Relaxed structures: CsCuCdSe2

In CsCuCdSe2, one Se atom in 12 was replaced by S, I or Bi. All runs used one cell of 30 atoms, in which the atoms and the lattice relaxed.

CsCuCdSe2 (Cmme), relaxed in HISS:
{"group": "Cmme", "cell": {"a": 6.72, "b": 14.637, "c": 6.169}, "sites": [["Cd", "4b", 0.25, 0, 0.5], ["Cs", "4g", 0, 0.25, 0.7604], ["Cu", "4c", 0, 0, 0], ["Se", "8m", 0, 0.1054, 0.2707]]}

S substituting for Se in CsCuCdSe2 (Cmme), 1 in 12, relaxed in r2SCAN:
30
Lattice="-6.6654 -0.0013 6.0881 3.3326 -7.3315 6.0895 3.3376 7.3353 6.0915" pbc="T T T"
Cd -1.681 0.006 2.949
Cd 1.667 0.015 3.044
Se -0.042 1.57 4.444
Cs 0.021 -3.668 4.613
Cu -3.048 0.001 6.113
Cu -0.278 0.002 6.07
Cs 3.321 -3.707 7.519
Cs 0.012 3.677 7.547
Se 3.363 5.814 7.64
Se -0.092 -5.77 7.714
Se -0.058 -1.57 7.695
Se -3.289 1.573 7.734
Se 3.387 1.588 7.704
Cd 1.673 -0.007 9.026
Cd -1.656 0.002 9.222
Cd 5.018 0.013 9.19
S -3.36 -5.815 10.545
Se 3.292 -1.563 10.54
Se -3.359 -1.582 10.578
Se 0.072 1.56 10.562
Se 0.075 5.765 10.58
Cs -0.025 -3.661 10.733
Cs -3.319 3.661 10.717
Cu -3.293 -0.002 12.189
Cu 0.271 0.001 12.203
Cu 3.017 -0.001 12.171
Cs 0.01 3.627 13.682
Se 0.041 -1.55 13.847
Cd 1.659 0.013 15.374
Cu 0.007 0.046 18.181

S substituting for Se in CsCuCdSe2 (Cmme), 1 in 12, relaxed in PBEsol:
30
Lattice="-6.49 0.0071 6.0231 3.2439 -7.191 6.0134 3.2315 7.1879 6.0165" pbc="T T T"
Cd -1.623 0.008 2.845
Cd 1.618 0.015 3.187
Se -0.122 1.589 4.436
Cs 0.064 -3.585 4.525
Cu -3.27 0.004 6.03
Cu -0.577 -0.011 5.986
Cu -6.078 0.057 5.96
Cs 3.203 -3.64 7.454
Se -0.063 -1.589 7.54
Cs -0.009 3.604 7.459
Se -0.08 -5.61 7.552
Se -3.295 1.586 7.648
Se 3.378 1.578 7.62
Se 3.353 5.666 7.563
Cd 1.634 -0.013 8.839
Cd -1.617 0.004 9.02
Cd 4.872 0.021 9.25
Se 3.13 -1.589 10.443
Se 0.065 1.569 10.407
Se 0.052 5.614 10.426
S -3.168 -5.659 10.463
Se -3.187 -1.568 10.513
Cs -0.059 -3.597 10.579
Cs -3.246 3.587 10.61
Cu 0.002 0.004 12.042
Cu 2.682 0.007 11.996
Cu -2.675 -0.009 12.084
Cs 0.025 3.564 13.536
Se -0.069 -1.556 13.681
Cd 1.605 0.009 15.087

S substituting for Se in CsCuCdSe2 (Cmme), 1 in 12, relaxed in r2SCAN+rVV10:
30
Lattice="-6.527 0.0021 6.0453 3.2651 -7.2469 6.0446 3.2627 7.2473 6.0465" pbc="T T T"
Cd -1.643 0.002 2.926
Cd 1.633 0.01 3.045
Se -0.044 1.587 4.431
Cs 0.036 -3.629 4.572
Cu -0.295 -0.003 6.028
Cu -3.016 -0.002 6.062
Cs 3.25 -3.662 7.474
Cs 0.012 3.635 7.493
Se -0.079 -5.664 7.644
Se -0.05 -1.598 7.622
Se 3.325 1.604 7.637
Se 3.298 5.706 7.575
Se -3.236 1.589 7.662
Cd 1.638 -0.007 8.951
Cd -1.621 0 9.133
Cd 4.908 0.018 9.152
S -3.274 -5.698 10.489
Se -3.274 -1.598 10.516
Se 3.213 -1.584 10.48
Se 0.064 1.583 10.486
Se 0.062 5.654 10.506
Cs -3.257 3.618 10.633
Cs -0.036 -3.622 10.653
Cu -3.226 -7.196 12.008
Cu -3.147 -0.002 12.102
Cu 0.206 0.005 12.108
Cu 2.92 -0.001 12.083
Cs 0.004 3.59 13.584
Se 0.017 -1.56 13.737
Cd 1.622 0.016 15.251

S substituting for Se in CsCuCdSe2 (Cmme), 1 in 12, relaxed in HISS:
30
Lattice="-6.7139 0.0066 6.1452 3.3616 -7.3039 6.1424 3.3529 7.3046 6.1483" pbc="T T T"
Cd -1.688 0.013 3.06
Se -0.004 1.553 4.477
Cs 0 -3.637 4.661
Cu -0.01 0.007 6.142
Cu -3.325 0.002 6.155
Cs 3.361 -3.685 7.577
Cs -0.008 3.661 7.623
Se -0.026 -5.748 7.814
Se 0.002 -1.541 7.806
Se 3.381 1.548 7.824
Se -3.345 1.559 7.809
Se 3.349 5.818 7.763
Cd -5.036 0.018 9.209
Cd -1.675 0.003 9.22
Cd 1.686 0.002 9.215
Cd 5.052 0.007 9.258
S -3.35 -5.847 10.582
Se -3.367 -1.533 10.63
Se 3.353 -1.542 10.636
Se 0.006 1.544 10.631
Se 0.007 5.764 10.636
Cs -0.002 -3.646 10.822
Cs -3.356 3.655 10.828
Cu -3.335 0.007 12.303
Cu 0.008 0.002 12.3
Cu 3.31 0.005 12.301
Cs 0 3.612 13.813
Se 0 -1.539 13.969
Cd 1.664 0.013 15.404
Cu 0.001 0.043 18.356

S substituting for Se in CsCuCdSe2 (Cmme), 1 in 12, relaxed in HSE06:
30
Lattice="-6.7829 0.0087 6.1524 3.398 -7.3596 6.1492 3.3847 7.3581 6.1549" pbc="T T T"
Cd -1.707 0.014 3.057
Se -0.007 1.563 4.481
Cs -0.003 -3.66 4.666
Cu -0.031 0.008 6.148
Cu -3.346 0.004 6.163
Cs 3.394 -3.718 7.582
Cs -0.013 3.688 7.631
Se -0.028 -5.794 7.82
Se -0.003 -1.548 7.813
Se -3.378 1.568 7.82
Se 3.419 1.555 7.834
Se 3.383 5.865 7.769
Cd -5.088 0.02 9.223
Cd -1.692 0.003 9.236
Cd 1.703 0.001 9.22
Cd 5.106 0.005 9.273
S -3.381 -5.889 10.597
Se 3.384 -1.554 10.647
Se -3.403 -1.542 10.645
Se 0.009 1.552 10.645
Se 0.008 5.811 10.649
Cs 0.003 -3.673 10.834
Cs -3.392 3.682 10.842
Cu -3.365 0.008 12.319
Cu 0.019 0 12.316
Cu 3.327 0.004 12.311
Cs 0.001 3.638 13.829
Se 0.001 -1.549 13.987
Cd 1.681 0.011 15.425
Cu 0.005 0.042 18.372

I substituting for Se in CsCuCdSe2 (Cmme), 1 in 12, spin-polarized, relaxed in r2SCAN:
30
Lattice="-6.6018 0.2813 5.8908 3.713 -7.7186 6.0197 3.1011 7.4187 6.0012" pbc="T T T"
Se 0.217 -1.479 1.674
Cd -1.552 0.125 2.833
Cd 1.72 -0.129 3.544
Cs 0.179 -3.743 4.548
Se -0.54 1.884 4.641
Cu -2.285 0.579 5.688
Cu 0.389 0.105 5.825
Cu 2.969 -0.179 5.898
Cu -4.563 -0.123 6.416
Se 0.462 -5.978 7.474
Cs 3.673 -4.071 7.538
Se 0.086 -1.507 7.463
Se 3.223 1.451 7.555
Se -3.416 1.699 7.581
Cs -0.187 3.824 7.6
Cd 4.847 -0.378 8.569
Cd -1.635 0.09 8.768
Cd 1.618 -0.034 9.204
I -3.033 -5.941 10.307
Se 3.365 -1.769 10.333
Cs 0.233 -3.772 10.408
Se -2.783 -1.692 10.523
Se -0.086 1.521 10.495
Se -0.361 6.196 10.47
Cs -3.585 4.052 10.552
Cu -1.014 -0.384 11.651
Cu 3.467 -0.154 11.892
Cs -0.097 3.859 13.301
Se 0.087 -1.648 13.385
Cd 1.88 -0.231 14.638

I substituting for Se in CsCuCdSe2 (Cmme), 1 in 12, spin-polarized, relaxed in PBEsol:
30
Lattice="-6.5078 0.2987 5.8093 3.67 -7.559 5.9172 3.0268 7.2585 5.914" pbc="T T T"
Se 0.197 -1.47 1.641
Cd -1.531 0.125 2.836
Cd 1.695 -0.089 3.471
Cs 0.18 -3.653 4.473
Se -0.513 1.906 4.591
Cu -2.202 0.559 5.659
Cu 2.932 -0.187 5.82
Cu 0.395 0.125 5.759
Cu -4.515 -0.069 6.35
Se 0.489 -5.826 7.338
Se 0.073 -1.507 7.345
Cs 3.654 -4.023 7.393
Se 3.131 1.472 7.428
Se -3.375 1.76 7.455
Cs -0.204 3.777 7.509
Cd 4.742 -0.392 8.376
Cd -1.626 0.109 8.611
Cd 1.58 -0.03 9.085
Se 3.304 -1.789 10.148
I -2.997 -5.839 10.152
Cs 0.211 -3.719 10.221
Se -0.112 1.531 10.343
Se -2.765 -1.668 10.353
Cs -3.571 4.027 10.397
Se -0.385 6.058 10.362
Cu -1.01 -0.374 11.475
Cu 3.403 -0.161 11.682
Cs -0.145 3.786 13.128
Se 0.092 -1.654 13.155
Cd 1.844 -0.221 14.413

I substituting for Se in CsCuCdSe2 (Cmme), 1 in 12, spin-polarized, relaxed in r2SCAN+rVV10:
30
Lattice="-6.4884 0.2645 5.8456 3.598 -7.5969 5.9323 3.0523 7.3467 5.9425" pbc="T T T"
Cd -1.54 0.145 2.756
Cd 1.666 -0.098 3.471
Cs 0.092 -3.644 4.47
Se -0.511 1.885 4.564
Cu -2.212 0.556 5.655
Cu 2.908 -0.158 5.835
Cu 0.375 0.113 5.78
Cu -4.511 -0.12 6.308
Se 0.332 -5.808 7.38
Cs 3.492 -3.924 7.436
Se 0.122 -1.523 7.393
Se 3.122 1.484 7.482
Se -3.405 1.731 7.465
Cs -0.152 3.796 7.502
Se 3.239 5.862 7.547
Cd 4.738 -0.357 8.472
Cd -1.624 0.103 8.617
Cd 1.571 -0.012 9.17
I -3.039 -5.888 10.271
Cs 0.171 -3.724 10.31
Se 3.308 -1.754 10.269
Se -2.761 -1.668 10.377
Se -0.154 1.561 10.385
Cs -3.481 3.952 10.435
Se -0.287 6.08 10.379
Cu -1.012 -0.355 11.55
Cu 3.354 -0.094 11.78
Se 0.076 -1.657 13.241
Cs -0.093 3.797 13.206
Cd 1.809 -0.207 14.517

I substituting for Se in CsCuCdSe2 (Cmme), 1 in 12, spin-polarized, relaxed in HISS:
30
Lattice="-6.6825 0.3487 5.9611 3.85 -7.7615 6.108 3.0305 7.3326 6.0402" pbc="T T T"
Se 0.138 -1.475 1.81
Cd -1.594 0.156 2.95
Cd 1.746 -0.23 3.592
Cs 0.325 -3.828 4.632
Se -0.583 1.92 4.691
Cu -2.373 0.658 5.766
Cu 0.329 0.125 5.876
Cu 3.049 -0.253 5.955
Cu -4.73 -0.11 6.501
Se 0.014 -1.492 7.51
Se 0.597 -6.066 7.603
Cs 3.831 -4.197 7.624
Se 3.381 1.349 7.618
Cs -0.394 3.803 7.718
Se -3.454 1.627 7.761
Cd -1.644 0.055 8.923
Cd 1.664 -0.089 9.135
Se 3.358 -1.811 10.348
I -2.946 -5.853 10.406
Cs 0.297 -3.74 10.46
Se 0.029 1.446 10.514
Se -0.565 6.2 10.577
Se -2.803 -1.693 10.654
Cs -3.838 4.107 10.732
Cu -0.898 -0.408 11.753
Cu 3.512 -0.265 11.984
Cs -0.154 3.795 13.352
Se 0.071 -1.658 13.58
Cd -1.741 -0.12 14.667
Cd 1.874 -0.276 14.832

I substituting for Se in CsCuCdSe2 (Cmme), 1 in 12, spin-polarized, relaxed in HSE06:
30
Lattice="-6.7203 0.3517 5.9777 3.8932 -7.8225 6.1485 3.051 7.3695 6.0621" pbc="T T T"
Se 0.165 -1.492 1.819
Cd -1.591 0.138 2.969
Cd 1.761 -0.226 3.632
Cs 0.346 -3.857 4.667
Se -0.584 1.924 4.721
Cu -2.378 0.649 5.789
Cu 0.33 0.12 5.908
Cu 3.075 -0.261 5.991
Cu -4.718 -0.113 6.558
Se 0.012 -1.506 7.546
Se 0.648 -6.138 7.637
Se 3.38 1.363 7.647
Cs 3.901 -4.274 7.661
Se -3.457 1.638 7.795
Cs -0.372 3.797 7.765
Cd -1.653 0.049 8.972
Cd 1.674 -0.098 9.185
I -2.952 -5.885 10.403
Se 3.394 -1.833 10.375
Cs 0.323 -3.779 10.5
Se 0.031 1.442 10.577
Se -0.572 6.236 10.619
Se -2.804 -1.714 10.724
Cs -3.856 4.157 10.765
Cu -0.908 -0.427 11.806
Cu 3.565 -0.297 12.029
Cs -0.166 3.831 13.405
Se 0.088 -1.682 13.629
Cd -1.754 -0.125 14.68
Cd 1.91 -0.299 14.884

Bi substituting for Se in CsCuCdSe2 (Cmme), 1 in 12, relaxed in r2SCAN:
30
Lattice="-6.505 -0.0113 6.1166 3.3107 -7.4479 6.1931 3.3458 7.4742 6.2049" pbc="T T T"
Cu 0.109 -0.268 0.37
Cd 1.641 -0.034 3.113
Cd -1.647 -0.037 3.253
Se 0.05 1.575 4.578
Cs -0.168 -3.752 4.856
Cu -3.984 0.17 5.952
Cu 0.457 0.027 6.193
Se 0.215 -5.977 7.714
Se -3.305 1.544 7.693
Cs 0.037 3.746 7.653
Cs 3.379 -3.564 7.832
Se 0.193 -1.534 7.823
Se 3.347 1.577 7.856
Se 3.297 5.618 8.175
Cd -1.576 0.031 9.077
Cd 1.735 0.055 9.435
Se -3.138 -1.553 10.656
Se -0.055 1.628 10.684
Se -0.141 5.933 10.681
Cs 0.237 -3.682 10.75
Se 3.429 -1.491 10.803
Cs -3.256 3.754 10.805
Bi -3.114 -5.879 10.954
Cu 4.384 0.225 12.111
Cu -0.382 -0.014 12.237
Cu -3.166 0.013 12.309
Se 0.049 -1.674 13.748
Cs 0.036 3.818 13.81
Cd 1.691 -0.028 15.065
Cd -1.412 -0.012 15.332

Bi substituting for Se in CsCuCdSe2 (Cmme), 1 in 12, relaxed in PBEsol:
30
Lattice="-6.3916 -0.0264 6.0234 3.2598 -7.2747 6.1247 3.3191 7.3021 6.1252" pbc="T T T"
Cu 0.125 -0.251 0.43
Cd -1.603 -0.049 3.194
Se 0.073 1.564 4.507
Cs -0.178 -3.671 4.809
Cu -3.907 0.179 5.853
Cu 0.584 0.02 6.089
Cu 3.249 0.018 6.118
Se 0.225 -5.821 7.604
Se -3.206 1.551 7.568
Cs 0.055 3.638 7.559
Se 0.228 -1.528 7.71
Cs 3.353 -3.474 7.758
Se 3.308 1.579 7.761
Se 3.278 5.402 8.071
Cd -4.763 -0.062 9.047
Cd -1.528 0.024 8.953
Cd 1.719 0.058 9.34
Se -3.074 -1.579 10.507
Se -0.109 5.755 10.534
Cs 0.261 -3.598 10.591
Se -0.059 1.618 10.573
Cs -3.187 3.668 10.645
Se 3.375 -1.499 10.694
Bi -3.035 -5.714 10.831
Cu 4.374 0.226 11.925
Cu -0.514 -0.022 12.098
Se 0.063 -1.677 13.564
Cs 0.078 3.706 13.631
Cd 1.696 -0.041 14.858
Cd -1.361 -0.018 15.153

Bi substituting for Se in CsCuCdSe2 (Cmme), 1 in 12, relaxed in r2SCAN+rVV10:
30
Lattice="-6.3945 -0.0178 6.0489 3.257 -7.3565 6.1353 3.2993 7.3794 6.1391" pbc="T T T"
Cu 0.162 -0.254 0.347
Cd 1.622 -0.036 3.044
Cd -1.619 -0.034 3.19
Se 0.057 1.576 4.524
Cs -0.164 -3.69 4.792
Cu -3.842 0.167 5.884
Cu 0.502 0.021 6.121
Cu 3.246 0.016 6.139
Se 0.189 -5.864 7.624
Se -3.213 1.574 7.604
Cs 0.034 3.673 7.577
Se 0.189 -1.546 7.737
Cs 3.309 -3.537 7.772
Se 3.277 1.589 7.778
Se 3.251 5.513 8.046
Cd -1.546 0.027 9.002
Cd 1.701 0.05 9.369
Cs 0.243 -3.641 10.636
Se -3.097 -1.585 10.556
Se -0.061 1.633 10.617
Se -0.116 5.815 10.568
Se 3.361 -1.507 10.734
Cs -3.202 3.702 10.701
Bi -3.054 -5.765 10.83
Cu 4.35 0.238 11.976
Cu -0.446 -0.029 12.139
Se 0.042 -1.707 13.613
Cs 0.095 3.754 13.66
Cd 1.664 -0.045 14.902
Cd -1.393 -0.023 15.185

Bi substituting for Se in CsCuCdSe2 (Cmme), 1 in 12, relaxed in HSE06:
30
Lattice="-6.597 0.0108 6.1893 3.3782 -7.4661 6.2616 3.3907 7.5067 6.3031" pbc="T T T"
Cu 0.063 -0.273 0.348
Cd 1.651 -0.027 3.235
Cd -1.676 -0.036 3.281
Se -0.006 1.583 4.627
Cs -0.172 -3.756 4.918
Cu -3.941 0.148 6.091
Cu 0.168 0.043 6.296
Cs 0.084 3.814 7.738
Se 0.221 -5.991 7.848
Cs 3.464 -3.579 7.9
Se -3.379 1.534 7.868
Se 3.461 1.591 7.937
Se 0.153 -1.514 7.957
Se 3.354 5.697 8.331
Cd -1.6 0.054 9.256
Cd 1.798 0.074 9.436
Se 0.038 1.642 10.746
Se -3.184 -1.516 10.789
Se 3.521 -1.459 10.835
Se -0.131 5.985 10.835
Cs 0.226 -3.677 10.898
Cs -3.266 3.788 10.913
Bi -3.21 -5.896 11.056
Cu 4.259 0.192 12.33
Cu -0.04 0.024 12.356
Cu -3.137 0.051 12.45
Se 0.141 -1.624 13.931
Cs -0.015 3.889 14.025
Cd 1.75 -0.02 15.339
Cd -1.402 0.011 15.458
